Relaxed structures from a DFT study of the reaction O-H* + O-Zr(C5H5)(NMe2)2* → (O)2Zr(C5H5)(NMe2)* + HNMe2 (later ligand exchange; following O-H* + ZrCp(NMe2)3 → O-Zr(C5H5)(NMe2)2* + HNMe2; the grafted Zr is bonded to two O of the surface) on hydroxylated monoclinic ZrO2(-111), with 4.5 bridging OH per nm²

They can include metastable forms and reference structures, such as a clean host or a free molecule. Learned potentials proposed many of the starting structures, and made any amorphous part.

A slab (C7H21NO78Zr37), relaxed in r2SCAN+rVV10 with the first 45 atoms held:
144
Lattice="11.9703 0 0 -4.9808 11.1149 0 0 0 27.5" pbc="T T F"
H 0.136 2.003 6.001
H 6.455 5.707 6.001
H 0.808 9.414 6
H 7.439 2.71 6.131
H 1.79 6.416 6.131
H -3.862 10.115 6.135
O -0.314 2.757 6.399
O 6.005 6.461 6.4
O 0.357 10.167 6.4
O 7.946 3.331 6.665
O 2.297 7.037 6.664
O -3.355 10.739 6.665
O 10.665 0.424 7.316
O 5.014 4.129 7.315
O -0.636 7.834 7.316
O 4.15 0.677 7.63
O 8.146 0.699 7.563
Zr 9.684 2.355 7.648
O -1.501 4.382 7.631
O 2.496 4.404 7.561
Zr 4.033 6.059 7.648
O -3.154 8.109 7.562
O 4.819 8.087 7.63
Zr -1.617 9.764 7.648
Zr 3.741 2.632 8.046
Zr -1.91 6.337 8.046
Zr 4.411 10.042 8.046
Zr 6.226 0.108 8.101
Zr 0.575 3.813 8.1
Zr 6.894 7.518 8.101
O 1.75 2.014 8.175
O 8.07 5.719 8.178
O 2.42 9.424 8.178
Zr 0.501 0.4 8.405
Zr 6.821 4.106 8.405
Zr 1.17 7.811 8.405
O 5.89 2.14 8.743
O 0.24 5.845 8.743
O 6.559 9.55 8.743
O -0.659 2.231 9.026
O 5.661 5.936 9.027
O 0.01 9.641 9.027
O 8.57 3.07 9.241
O 2.919 6.775 9.241
O -2.731 10.48 9.24
O 3.794 3.014 9.98
O -1.862 6.703 9.998
O 4.475 10.436 9.993
O 6.684 0.19 10.305
O 1.033 3.905 10.307
O 7.353 7.6 10.344
O 0.248 0.31 10.545
O 6.568 4.025 10.543
O 0.905 7.717 10.542
Zr 5.573 2.024 10.843
Zr -0.098 5.733 10.846
Zr 6.206 9.46 10.897
O 4.247 0.468 11.034
O -1.409 4.168 11.028
O 4.917 7.874 11.028
Zr -0.262 2.326 11.121
Zr 0.392 9.748 11.138
Zr 6.04 6.042 11.174
Zr 8.612 3.543 11.284
Zr 2.97 7.271 11.252
Zr -2.673 10.948 11.258
O 9.769 1.739 11.445
O 4.08 5.453 11.403
O -1.572 9.117 11.395
Zr 8.46 0.159 11.605
Zr 2.784 3.872 11.573
Zr -2.886 7.555 11.606
O 1.807 1.86 11.868
O 8.085 5.561 11.925
O 2.44 9.299 11.855
O 7.306 1.98 12.082
O 1.657 5.708 12.114
O -3.998 9.403 12.139
O 4.569 2.977 12.406
O -1.124 6.565 12.467
O 5.211 10.301 12.493
O -0.141 2.893 13.113
O 6.069 6.467 13.225
O 0.387 10.149 13.158
O 3.351 7.421 13.414
O -2.323 11.049 13.415
O 8.907 3.646 13.469
O 8.152 0.061 13.709
O 2.453 3.739 13.682
O -3.236 7.437 13.727
Zr 1.576 1.76 14.016
Zr 2.103 9.196 13.987
Zr 7.813 5.455 14.078
O 0.239 0.213 14.301
Zr 2.139 5.791 14.305
O 0.924 7.556 14.279
Zr -3.576 9.495 14.328
Zr 7.68 2.006 14.412
Zr 4.579 3.236 14.363
Zr -1.074 6.953 14.405
O 5.677 1.415 14.459
Zr -1.218 3.583 14.616
O 6.604 3.832 14.563
Zr 5.245 10.779 14.561
O 4.191 5.237 14.741
Zr 4.949 7.253 14.787
O -1.488 8.892 14.819
O 6.393 8.92 14.77
Zr -0.649 10.92 14.786
O 9.854 1.731 14.87
O 0.219 5.202 14.86
O -2.329 5.396 15.148
O 3.305 1.768 15.164
O 3.768 9.264 15.318
O 0.449 2.617 15.703
O 1.155 10.074 15.652
O 6.68 6.335 15.784
O -2.693 10.52 16.041
O 3.013 6.786 16.054
H 0.965 3.273 16.182
O 7.648 1.318 16.341
H 1.841 0.168 16.428
H 7.184 6.917 16.361
H 2.529 7.525 16.44
Zr 2.776 10.605 16.874
N 5.075 10.802 16.953
H 5.33 8.712 17.223
H 9.98 1.761 17.299
H 6.829 9.648 17.339
H -0.37 1.069 17.438
C 10.538 0.891 17.639
C 5.754 9.659 17.568
H 0.801 8.365 18.091
H -0.011 10.896 18.382
C 1.389 9.169 18.512
H 10.418 0.804 18.728
H 5.657 9.677 18.662
C 0.96 10.51 18.658
H 3.334 8.193 18.975
C 2.72 9.082 18.966
C 7.002 0.136 19.221
H 6.994 1.194 19.436
C 3.114 10.374 19.4
H 4.073 10.639 19.814

A slab (C7H21NO78Zr37), relaxed in r2SCAN+rVV10 with the first 45 atoms held:
144
Lattice="11.9703 0 0 -4.9808 11.1149 0 0 0 27.5" pbc="T T F"
H 0.136 2.003 6.001
H 6.455 5.707 6.001
H 0.808 9.414 6
H 7.439 2.71 6.131
H 1.79 6.416 6.131
H -3.862 10.115 6.135
O -0.314 2.757 6.399
O 6.005 6.461 6.4
O 0.357 10.167 6.4
O 7.946 3.331 6.665
O 2.297 7.037 6.664
O -3.355 10.739 6.665
O 10.665 0.424 7.316
O 5.014 4.129 7.315
O -0.636 7.834 7.316
O 4.15 0.677 7.63
O 8.146 0.699 7.563
Zr 9.684 2.355 7.648
O -1.501 4.382 7.631
O 2.496 4.404 7.561
Zr 4.033 6.059 7.648
O -3.154 8.109 7.562
O 4.819 8.087 7.63
Zr -1.617 9.764 7.648
Zr 3.741 2.632 8.046
Zr -1.91 6.337 8.046
Zr 4.411 10.042 8.046
Zr 6.226 0.108 8.101
Zr 0.575 3.813 8.1
Zr 6.894 7.518 8.101
O 1.75 2.014 8.175
O 8.07 5.719 8.178
O 2.42 9.424 8.178
Zr 0.501 0.4 8.405
Zr 6.821 4.106 8.405
Zr 1.17 7.811 8.405
O 5.89 2.14 8.743
O 0.24 5.845 8.743
O 6.559 9.55 8.743
O -0.659 2.231 9.026
O 5.661 5.936 9.027
O 0.01 9.641 9.027
O 8.57 3.07 9.241
O 2.919 6.775 9.241
O -2.731 10.48 9.24
O 3.793 3.012 9.981
O -1.862 6.702 9.999
O 4.475 10.437 9.992
O 6.683 0.189 10.305
O 1.033 3.905 10.307
O 7.354 7.601 10.343
O 0.248 0.309 10.546
O 6.568 4.025 10.541
O 0.905 7.716 10.542
Zr 5.573 2.023 10.842
Zr -0.099 5.733 10.848
Zr 6.207 9.46 10.897
O 4.248 0.468 11.04
O -1.409 4.168 11.034
O 4.915 7.876 11.025
Zr -0.262 2.325 11.12
Zr 0.392 9.747 11.138
Zr 6.041 6.043 11.17
Zr 8.61 3.543 11.283
Zr 2.97 7.271 11.252
Zr -2.674 10.945 11.261
O 9.768 1.741 11.445
O 4.08 5.454 11.402
O -1.572 9.116 11.393
Zr 8.46 0.159 11.605
Zr 2.784 3.873 11.574
Zr -2.886 7.555 11.608
O 1.808 1.858 11.87
O 8.087 5.561 11.923
O 2.44 9.298 11.857
O 7.303 1.981 12.082
O 1.657 5.707 12.116
O -3.997 9.399 12.143
O 4.578 2.987 12.405
O -1.122 6.568 12.47
O 5.212 10.309 12.488
O -0.141 2.886 13.113
O 6.076 6.476 13.213
O 0.385 10.142 13.159
O 3.35 7.416 13.416
O -2.329 11.044 13.418
O 8.886 3.646 13.47
O 8.151 0.06 13.709
O 2.455 3.735 13.681
O -3.239 7.429 13.731
Zr 1.573 1.754 14.017
Zr 2.099 9.195 13.99
Zr 7.817 5.465 14.075
O 0.24 0.204 14.322
Zr 2.144 5.788 14.311
O 0.927 7.552 14.292
Zr -3.578 9.484 14.342
O 5.676 1.414 14.449
Zr 7.678 2.006 14.419
Zr 4.577 3.229 14.362
Zr -1.071 6.947 14.41
Zr -1.219 3.579 14.613
O 6.609 3.835 14.639
Zr 5.241 10.777 14.558
O 6.381 8.906 14.736
O 4.193 5.226 14.757
Zr 4.956 7.266 14.778
O -1.488 8.889 14.807
Zr -0.652 10.914 14.789
O 9.851 1.732 14.867
O 0.226 5.196 14.86
O -2.321 5.383 15.137
O 3.304 1.768 15.165
O 3.766 9.268 15.318
O 0.446 2.618 15.702
O 1.155 10.077 15.654
O 6.652 6.335 15.789
O -2.673 10.521 16.041
O 3.024 6.787 16.058
H 0.96 3.28 16.176
O 7.646 1.32 16.345
H 6.401 5.563 16.311
H 1.864 0.166 16.434
H 2.541 7.526 16.444
Zr 2.783 10.603 16.876
N 5.077 10.807 16.946
H 5.369 8.715 17.199
H 9.969 1.764 17.302
H 6.848 9.668 17.314
H -0.376 1.083 17.428
C 5.775 9.666 17.549
C 10.535 0.896 17.635
H 0.786 8.372 18.092
H 0.015 10.911 18.407
C 1.39 9.163 18.514
H 5.685 9.676 18.643
H 10.422 0.802 18.724
C 0.982 10.51 18.673
H 3.325 8.154 18.953
C 2.724 9.053 18.956
C 7.042 0.115 19.232
C 3.141 10.335 19.395
H 7.053 1.171 19.457
H 4.108 10.581 19.803

A slab (C7H21NO78Zr37), relaxed in r2SCAN+rVV10 with the first 45 atoms held:
144
Lattice="11.9703 0 0 -4.9808 11.1149 0 0 0 27.5" pbc="T T F"
H 0.136 2.003 6.001
H 6.455 5.707 6.001
H 0.808 9.414 6
H 7.439 2.71 6.131
H 1.79 6.416 6.131
H -3.862 10.115 6.135
O -0.314 2.757 6.399
O 6.005 6.461 6.4
O 0.357 10.167 6.4
O 7.946 3.331 6.665
O 2.297 7.037 6.664
O -3.355 10.739 6.665
O 10.665 0.424 7.316
O 5.014 4.129 7.315
O -0.636 7.834 7.316
O 4.15 0.677 7.63
O 8.146 0.699 7.563
Zr 9.684 2.355 7.648
O -1.501 4.382 7.631
O 2.496 4.404 7.561
Zr 4.033 6.059 7.648
O -3.154 8.109 7.562
O 4.819 8.087 7.63
Zr -1.617 9.764 7.648
Zr 3.741 2.632 8.046
Zr -1.91 6.337 8.046
Zr 4.411 10.042 8.046
Zr 6.226 0.108 8.101
Zr 0.575 3.813 8.1
Zr 6.894 7.518 8.101
O 1.75 2.014 8.175
O 8.07 5.719 8.178
O 2.42 9.424 8.178
Zr 0.501 0.4 8.405
Zr 6.821 4.106 8.405
Zr 1.17 7.811 8.405
O 5.89 2.14 8.743
O 0.24 5.845 8.743
O 6.559 9.55 8.743
O -0.659 2.231 9.026
O 5.661 5.936 9.027
O 0.01 9.641 9.027
O 8.57 3.07 9.241
O 2.919 6.775 9.241
O -2.731 10.48 9.24
O 3.797 2.993 10.001
O -1.844 6.731 9.985
O 4.463 10.444 9.975
O 6.686 0.204 10.314
O 1.038 3.895 10.326
O 7.341 7.58 10.31
O 0.244 0.332 10.541
O 6.571 4.014 10.549
O 0.914 7.722 10.543
Zr 5.552 2.022 10.841
Zr -0.088 5.744 10.856
Zr 6.207 9.457 10.883
O 4.242 0.468 11.034
O -1.405 4.186 11.013
O 4.912 7.864 11.036
Zr 0.405 9.749 11.125
Zr -0.264 2.335 11.174
Zr 6.04 6.038 11.162
Zr 8.637 3.578 11.251
Zr 2.974 7.242 11.254
Zr -2.695 10.959 11.279
O 9.74 1.764 11.45
O 4.078 5.414 11.391
O -1.534 9.145 11.446
Zr 8.489 0.133 11.596
Zr 2.776 3.847 11.608
Zr -2.883 7.584 11.565
O 1.792 1.861 11.903
O 8.106 5.589 11.893
O 2.46 9.28 11.873
O -3.996 9.4 12.029
O 7.307 1.992 12.126
O 1.645 5.682 12.12
O 5.193 10.336 12.431
O 4.585 2.902 12.483
O -1.11 6.614 12.456
O 0.505 10.307 13.138
O -0.213 2.858 13.179
O 6.056 6.414 13.194
O 8.952 3.697 13.449
O 3.32 7.329 13.386
O -2.363 11.034 13.478
O 8.157 0.061 13.742
O 2.444 3.733 13.716
O -3.199 7.502 13.675
Zr 7.802 5.514 14.04
Zr 2.213 9.162 14.004
Zr 1.484 1.769 14.072
O 0.203 0.174 14.205
Zr 7.732 2.077 14.193
O 0.91 7.623 14.229
Zr 2.11 5.779 14.328
Zr 4.581 3.243 14.435
Zr -1.088 7.071 14.388
Zr -3.644 9.467 14.357
O 6.63 3.867 14.507
O 6.312 8.837 14.515
Zr 5.205 10.659 14.598
Zr -0.577 10.956 14.663
O 5.862 1.475 14.831
Zr -1.274 3.712 14.753
O 4.178 5.192 14.812
O 0.163 5.276 14.83
Zr 4.941 7.248 14.776
O -1.486 9.058 14.93
O 3.338 1.68 15.146
O 9.615 1.801 15.127
O -2.358 5.542 15.087
O 3.897 9.108 15.146
O 0.36 2.497 15.705
O 1.082 9.975 15.729
O 6.729 6.417 15.76
O 2.944 6.803 16.031
H 7.242 7.099 16.216
H 1.625 10.577 16.247
O -3.732 9.575 16.349
H 2.503 7.569 16.417
H 7.358 9.873 16.639
O 5.662 10.935 16.563
H 8.235 2.654 17.019
H 8.192 4.434 17.027
Zr 11.202 1.608 17.091
N 10.144 3.573 17.083
C 8.72 3.553 17.415
H -1.752 5.652 17.44
H -0.178 4.84 17.457
C -1.225 4.738 17.741
H 2.241 1.133 17.937
C 1.321 1.25 18.491
H 8.572 3.542 18.504
H -4.385 10.276 18.674
H 1.193 3.453 18.778
H -1.286 4.668 18.833
C 0.45 0.208 18.882
C 0.765 2.475 18.932
C 11.311 0.784 19.53
C -0.465 2.188 19.564
H 10.458 0.25 19.921
H -1.136 2.905 20.013
